Relaxed structures: Cc Cu2GeS3(010) on Fm-3m GeTe(110)

2 cells of Cu2GeS3(010) on 3 of GeTe(110), with [101] along [1-1-2]; the film is strained by −1.4% and −2.2% in the plane and +1.3% along its normal. The learned potential PET-MAD placed the film on the substrate, for up to three pairs of terminations. DFT then relaxed up to 6 Å on each side of the interface, with the rest of the substrate held and the rest of the film rigid, and the same atoms of each slab alone.

The interface (32 Cu, 49 Ge, 48 S and 33 Te atoms), relaxed in r2SCAN+rVV10:
162
Lattice="4.2036 5.9447 0 -8.4071 5.9447 0 0 0 60.48" pbc="T T F"
Te 0.003 2.885 7.887
Te -4.201 8.83 7.887
Te 0.002 8.83 7.887
Ge 0.003 0.172 8.181
Ge -4.2 6.117 8.181
Ge 0.003 6.117 8.181
Ge -2.098 3.04 9.775
Ge 2.106 3.04 9.775
Ge -2.098 8.985 9.775
Te -6.303 5.878 10.017
Te -2.099 5.878 10.017
Te 2.104 5.878 10.017
Te 0 2.919 12.218
Te -4.204 8.864 12.218
Te 0 8.864 12.218
Ge 0.002 0.193 12.3
Ge -4.202 6.138 12.3
Ge 0.002 6.138 12.3
Ge -2.102 2.972 14.253
Ge 2.102 2.972 14.253
Te -6.305 5.945 14.253
Te -2.102 5.945 14.253
Te 2.102 5.945 14.253
Ge -2.102 8.917 14.253
Ge 0 0 16.355
Te -4.204 2.972 16.355
Te 0 2.972 16.355
Ge -4.204 5.945 16.355
Ge 0 5.945 16.355
Te -4.204 8.917 16.355
Ge -2.102 2.972 18.457
Ge 2.102 2.972 18.457
Te -6.305 5.945 18.457
Te -2.102 5.945 18.457
Te 2.102 5.945 18.457
Ge -2.102 8.917 18.457
Ge 0 0 20.559
Te -4.204 2.972 20.559
Te 0 2.972 20.559
Ge -4.204 5.945 20.559
Ge 0 5.945 20.559
Te -4.204 8.917 20.559
Ge -2.102 2.972 22.66
Ge 2.102 2.972 22.66
Te -6.305 5.945 22.66
Te -2.102 5.945 22.66
Te 2.102 5.945 22.66
Ge -2.102 8.917 22.66
Te -4.198 2.986 24.633
Te -0.002 2.978 24.702
Te -4.222 8.922 24.725
Ge -0.12 0.234 24.792
Ge -4.343 6.143 24.841
Ge -0.023 6.171 24.858
Te 2.059 6.046 26.806
Te -2.073 6.034 26.869
Ge -2.097 9.242 26.895
Ge 2.057 3.261 27.028
Te -6.307 6.071 26.972
Ge -2.069 3.208 27.153
Te -4.327 3.158 28.816
Te -4.055 9.145 28.752
Ge -0.173 6.327 28.907
Ge -4.306 6.441 28.958
Te -0.141 3.123 29.18
Ge 3.461 6.43 29.712
Ge -5.42 6.979 31.307
S -0.907 6.343 31.366
Ge 1.36 6.971 31.449
S -3.168 3.28 31.55
S -5.712 9.21 31.48
Cu -1.148 4.142 31.602
S -7.591 6.194 31.575
Cu -3.725 9.984 31.998
S -4.361 6.263 33.199
Cu -2.183 6.891 33.188
Cu -4.278 4.016 33.33
S -0.084 3.272 33.426
S -2.196 9.162 33.397
Cu -0.09 1.012 33.514
Cu 2.044 4.018 33.47
S 1.982 6.256 33.486
Ge -1.221 3.886 35.213
S -1.189 6.2 35.236
Cu -5.24 6.911 35.176
Ge -3.292 9.797 35.207
S -3.339 3.289 35.256
S -7.391 6.172 35.311
Cu 0.922 6.999 35.311
S -5.39 9.158 35.311
S -0.093 3.208 37.141
S -2.195 9.153 37.141
Ge -0.153 0.901 37.205
Cu -4.255 3.966 37.177
Cu 2.05 3.966 37.177
S -4.349 6.224 37.166
S 1.956 6.224 37.166
Ge -2.255 6.846 37.205
Cu -1.137 3.965 39.014
S -7.473 6.214 39.008
S -1.168 6.214 39.008
Cu -3.239 9.91 39.014
S -3.273 3.241 39.078
Cu -5.336 6.937 39.07
Cu 0.969 6.937 39.07
S -5.375 9.186 39.078
Cu -0.054 0.994 40.906
S -0.148 3.251 40.917
Ge -4.359 3.874 40.881
Ge 1.946 3.874 40.881
S -4.295 6.18 40.945
S 2.01 6.18 40.945
Cu -2.156 6.939 40.906
S -2.25 9.195 40.917
S -3.246 3.208 42.8
Cu -1.103 3.966 42.836
S -7.502 6.224 42.826
S -1.197 6.224 42.826
S -5.347 9.153 42.8
Cu -3.205 9.911 42.836
Ge -5.408 6.846 42.865
Ge 0.898 6.846 42.865
Cu -0.081 0.992 44.729
S -0.121 3.241 44.737
Cu -4.289 3.965 44.673
Cu 2.016 3.965 44.673
S -4.32 6.214 44.667
S 1.985 6.214 44.667
Cu -2.183 6.937 44.729
S -2.222 9.186 44.737
Ge -1.207 3.874 46.54
Ge -3.308 9.819 46.54
S -3.301 3.251 46.576
S -7.448 6.18 46.604
S -1.143 6.18 46.604
Cu -5.309 6.939 46.565
Cu 0.997 6.939 46.565
S -5.402 9.195 46.576
Ge -0.144 0.893 48.519
S -0.104 3.208 48.467
Cu -4.259 3.98 48.481
Cu 2.046 3.98 48.481
S -4.358 6.247 48.499
S 1.947 6.247 48.499
Ge -2.245 6.838 48.519
S -2.206 9.152 48.467
S -7.457 6.204 50.311
S -1.151 6.204 50.311
S -3.309 3.22 50.407
Cu -1.13 3.912 50.409
S -5.411 9.165 50.407
Cu -3.232 9.857 50.409
Cu -5.249 6.857 50.518
Cu 1.056 6.857 50.518
Cu -0.476 1.272 51.668
Cu -2.577 7.216 51.668
Ge -4.657 4.251 51.779
Ge 1.648 4.25 51.779
S -0.185 3.331 52.43
S -2.287 9.275 52.43
S -4.361 6.24 52.543
S 1.944 6.24 52.543

The strained slab of Cc Cu2GeS3(010) alone (32 Cu, 16 Ge and 48 S atoms), relaxed in r2SCAN+rVV10:
96
Lattice="4.2036 5.9447 0 -8.4071 5.9447 0 0 0 34.56" pbc="T T F"
S -3.286 3.313 6.608
S -5.385 9.259 6.606
S -7.533 6.332 6.713
S -1.228 6.33 6.713
Ge -5.718 7.281 7.42
Ge 0.587 7.278 7.42
Cu -1.507 4.283 7.459
Cu -3.607 10.23 7.458
Cu -4.197 3.895 8.611
Cu 2.108 3.892 8.609
Cu -0.064 0.987 8.715
S -4.335 6.21 8.745
S 1.97 6.208 8.745
Cu -2.165 6.933 8.715
S -0.091 3.269 8.841
S -2.193 9.216 8.841
Ge -1.19 3.896 10.638
Ge -3.291 9.84 10.638
S -3.302 3.3 10.651
S -7.444 6.213 10.679
S -1.139 6.213 10.679
Cu -5.297 6.98 10.66
Cu 1.009 6.981 10.66
S -5.404 9.244 10.651
S -0.079 3.241 12.55
S -2.181 9.185 12.55
Ge -0.139 0.933 12.614
Cu -4.241 3.998 12.586
Cu 2.064 3.998 12.586
S -4.336 6.256 12.576
S 1.97 6.256 12.576
Ge -2.241 6.878 12.614
Cu -1.123 3.998 14.423
S -7.459 6.246 14.417
S -1.154 6.246 14.417
Cu -3.224 9.942 14.423
S -3.259 3.274 14.487
Cu -5.322 6.969 14.479
Cu 0.984 6.969 14.479
S -5.361 9.218 14.487
Cu -0.04 1.026 16.315
S -0.134 3.283 16.326
Ge -4.345 3.907 16.29
Ge 1.96 3.907 16.29
Cu -2.142 6.971 16.315
S -2.236 9.228 16.326
S -4.282 6.213 16.354
S 2.024 6.213 16.354
S -3.232 3.241 18.209
Cu -1.089 3.998 18.245
S -7.488 6.256 18.235
S -1.183 6.256 18.235
S -5.333 9.185 18.209
Cu -3.191 9.943 18.245
Ge -5.394 6.878 18.274
Ge 0.912 6.878 18.274
Cu -0.067 1.024 20.138
S -0.107 3.274 20.147
Cu -4.275 3.998 20.082
Cu 2.03 3.998 20.082
S -4.306 6.246 20.076
S 1.999 6.246 20.076
Cu -2.169 6.969 20.138
S -2.208 9.218 20.147
Ge -1.193 3.907 21.949
Ge -3.295 9.851 21.949
S -3.287 3.283 21.986
S -7.434 6.213 22.014
S -1.129 6.213 22.014
Cu -5.295 6.971 21.974
Cu 1.011 6.971 21.974
S -5.388 9.228 21.986
Ge -0.13 0.925 23.928
S -0.09 3.24 23.876
Cu -4.245 4.013 23.891
Cu 2.06 4.013 23.891
S -4.344 6.279 23.908
S 1.961 6.279 23.908
Ge -2.231 6.87 23.928
S -2.192 9.185 23.876
S -7.443 6.237 25.72
S -1.137 6.237 25.72
S -3.295 3.252 25.816
Cu -1.116 3.944 25.818
S -5.397 9.197 25.816
Cu -3.217 9.889 25.818
Cu -5.235 6.89 25.927
Cu 1.07 6.89 25.927
Cu -0.462 1.304 27.077
Cu -2.563 7.249 27.077
Ge -4.643 4.283 27.188
Ge 1.662 4.283 27.188
S -0.171 3.363 27.839
S -2.273 9.308 27.839
S -4.347 6.272 27.953
S 1.958 6.272 27.953
